Relaxed surfaces of La3SnSi (I4/mcm)

Miller indices refer to the conventional cell with roughly a = 12.2 Å, c = 15.8 Å. A slab's termination, or an adsorbate's site, needn't be the most stable one. Unless it was free, the lattice is the bulk crystal's, which may come from another functional.

A (102) slab (96 La, 32 Si and 32 Sn atoms, net moment 8.3 μB), relaxed in r2SCAN+rVV10 with the first 56 atoms held:
160
Lattice="12.2462 0 0 0 29.2947 0 0 0 28.9666" pbc="T T F"
Si 10.786 4.919 12.304
Si 1.46 19.566 12.304
La 6.922 0.581 12.63
Sn 8.272 13.238 12.566
La 5.324 15.228 12.63
Sn 3.974 27.885 12.566
La 11.447 8.012 12.794
La 0.799 22.659 12.794
Si 6.123 3.698 13.105
Si 0 11.021 13.105
Si 6.123 18.345 13.105
Si 0 25.669 13.105
La 11.447 14.031 13.416
La 0.799 28.678 13.416
La 5.324 6.815 13.58
Sn 8.272 8.805 13.644
La 6.922 21.462 13.58
Sn 3.974 23.452 13.644
Si 1.46 2.477 13.906
Si 10.786 17.124 13.906
La 10.335 2.1 14.153
La 1.911 16.748 14.153
La 2.346 12.738 14.265
La 9.901 27.385 14.265
La 8.469 5.522 14.428
La 3.778 20.169 14.428
La 6.123 11.962 14.539
La 6.123 26.609 14.539
Sn 2.149 7.279 14.646
Sn 10.098 21.926 14.646
Sn 3.974 9.645 14.924
Sn 8.272 24.292 14.924
La 0 4.961 15.031
La 0 19.609 15.031
La 9.901 11.402 15.141
La 2.346 26.049 15.141
La 3.778 4.186 15.305
La 8.469 18.833 15.305
La 4.212 0.176 15.416
La 8.034 14.823 15.416
Si 4.663 14.447 15.663
Si 7.583 29.094 15.663
Sn 10.098 8.118 15.925
Sn 2.149 22.766 15.925
La 0.799 10.109 15.99
La 11.447 24.756 15.99
La 6.922 2.893 16.153
La 5.324 17.54 16.153
Si 6.123 5.902 16.464
Si 0 13.226 16.464
Si 6.123 20.549 16.464
Si 0 27.873 16.464
La 6.922 8.912 16.775
La 5.324 23.559 16.775
La 0.799 1.695 16.939
La 11.447 16.343 16.939
La 0.921 1.631 7.665
La 11.326 16.278 7.665
La 6.32 7.761 7.882
La 5.926 22.408 7.882
Sn 10.288 2.88 8.107
Sn 1.958 17.527 8.107
Sn 8.29 5.105 8.287
Sn 3.957 19.752 8.287
La 2.577 7.228 8.516
La 9.669 21.875 8.516
La 4.702 10.21 8.645
La 7.545 24.857 8.645
La 8.547 0.186 8.695
La 3.7 14.833 8.695
Sn 2.223 4.07 9.138
Sn 10.023 18.717 9.138
Si 7.613 10.085 9.16
Si 4.633 24.733 9.16
La 11.39 5.75 9.27
La 0.856 20.398 9.27
La 7.247 13.243 9.439
La 4.999 27.891 9.439
Si 6.139 1.327 9.782
Si 6.107 15.974 9.782
Si 0.289 8.55 9.93
Si 11.958 23.197 9.93
Sn 10.564 14.076 9.962
Sn 1.683 28.723 9.962
La 5.417 4.405 10.06
La 6.829 19.053 10.06
La 0.815 11.985 10.313
La 11.431 26.632 10.313
Si 4.786 7.622 10.551
Si 7.46 22.27 10.551
La 8.119 7.298 10.724
La 4.127 21.946 10.724
La 12.185 2.287 10.948
La 10.056 10.795 10.926
La 0.061 16.934 10.948
La 2.19 25.442 10.926
La 8.441 3.293 10.998
La 3.805 17.941 10.998
Sn 3.999 12.426 11.094
Sn 8.247 27.074 11.094
La 3.685 1.861 11.631
La 8.561 16.508 11.631
Sn 10.025 0.08 11.654
Sn 2.221 14.727 11.654
La 6.201 10.228 11.76
La 6.045 24.876 11.76
La 1.885 5.392 12.023
La 2.493 9.438 11.997
La 10.361 20.039 12.023
La 9.754 24.085 11.997
Sn 10.081 3.669 17.06
Sn 2.165 18.316 17.06
Si 7.439 12.069 17.327
Si 4.808 26.716 17.327
La 4.235 11.595 17.491
La 8.011 26.243 17.491
La 3.682 7.486 17.588
La 8.564 22.133 17.588
La 12.236 6.623 17.697
La 0.01 21.27 17.697
La 9.885 0.374 17.913
Sn 3.987 2.137 17.918
La 2.361 15.021 17.913
Sn 8.259 16.785 17.918
Sn 2.199 4.502 18.566
La 8.378 6.244 18.592
La 9.97 13.416 18.601
Sn 10.047 19.149 18.566
La 3.869 20.891 18.592
La 2.276 28.063 18.601
La 6.231 0.051 18.752
La 6.015 14.698 18.752
Si 1.456 9.239 18.935
Si 10.79 23.886 18.935
La 10.559 9.453 19.093
La 1.687 24.101 19.093
La 5.449 4.967 19.204
La 6.798 19.614 19.204
Sn 8.177 2.954 19.288
Sn 4.069 17.601 19.288
La 0.77 12.408 19.407
La 11.476 27.055 19.407
Si 5.967 8.388 19.668
Si 6.279 23.035 19.668
Si 0.194 0.784 19.829
Si 12.052 15.431 19.829
La 11.317 3.62 20.17
La 6.941 11.187 20.197
La 0.929 18.267 20.17
La 5.305 25.834 20.197
Si 10.878 6.699 20.284
Si 1.369 21.346 20.284
Sn 3.926 12.809 20.413
Sn 8.32 27.456 20.413
La 2.541 2.042 20.778
La 9.705 16.689 20.778
La 1.451 6.778 20.886
La 10.796 21.426 20.886
La 3.623 9.703 21.001
La 8.623 24.35 21.001
